Computed properties of V3W3Sb2 (R32)

V3W3Sb2 was derived from V3Mo3Sb2 (R32; itself a constructed crystal) by replacing Mo by W.

VASP relaxed the cell in r2SCAN, with PBE PAW potentials (V_sv, Sb, W_sv), a 500 eV cutoff, Gaussian smearing of 0.1 eV. A copy was also relaxed with the machine-learned potential SevenNet-l3i5.

Computing times, on virtual CPUs of a shared Intel Xeon server
Method | k-points | One run
r2SCAN (VASP) | 7×7×7 | not given
MGGAC (VASP) | 7×7×7 | not given
SevenNet-l3i5 | n/a | under 1 s on 1 CPU
PBEsol+DMFT (w2dynamics) | 8×8×8 | 7.1 min on 8 CPUs
One run is the wall time to compute the 8-atom cell from scratch, at fixed geometry with those k-points, plus any analysis of its bands, orbitals and charges, which differs between methods. DMFT's k-points and times are for primitive cells, which can have fewer atoms, and one run covers its bands and all the iterations of its loop.

The density of states is a broadened average over interpolated bands, and can be 20% or more from the value at the Fermi level itself.

The crystal is trigonal (R32). Its primitive cell in extended XYZ format, in Å:
8
Lattice="3.5463 2.0474 2.881 -3.5463 2.0474 2.881 0 -4.0949 2.881" pbc="T T T"
V -1.718 2.047 2.881
V -0.914 -2.512 2.881
V 2.632 0.464 2.881
W -1.73 0 4.321
W 0.865 -1.498 4.321
W 0.865 1.498 4.321
Sb 0 0 2.049
Sb 0 0 6.594

Property | Method and value
Formation energy (eV/atom) | r2SCAN gives 0.037, SevenNet-l3i5 gives −0.062
Volume per atom (Å³) | r2SCAN gives 15.69, SevenNet-l3i5 gives 15.94
Bulk modulus (GPa) | SevenNet-l3i5 gives 211
Density of states at E_F (states/eV per atom) | r2SCAN gives 0.63

It has no band gap in r2SCAN, and the states at the Fermi level are mainly V d and W d. Dynamical mean-field theory (PBEsol+DMFT in w2dynamics; U = 4.9 eV and J = 0.64 eV on V d; a static U of 2 eV on Sb p) describes the paramagnet at 600 K. Such results depend on U and J, and some true Mott insulators stay metals. The paramagnet is a Fermi liquid. It has a mass enhancement of 1.2 and no large unscreened d moment.

At 0 K, SevenNet-l3i5 finds no imaginary vibration in a supercell of 64 atoms. In r2SCAN it is unstable against its elements.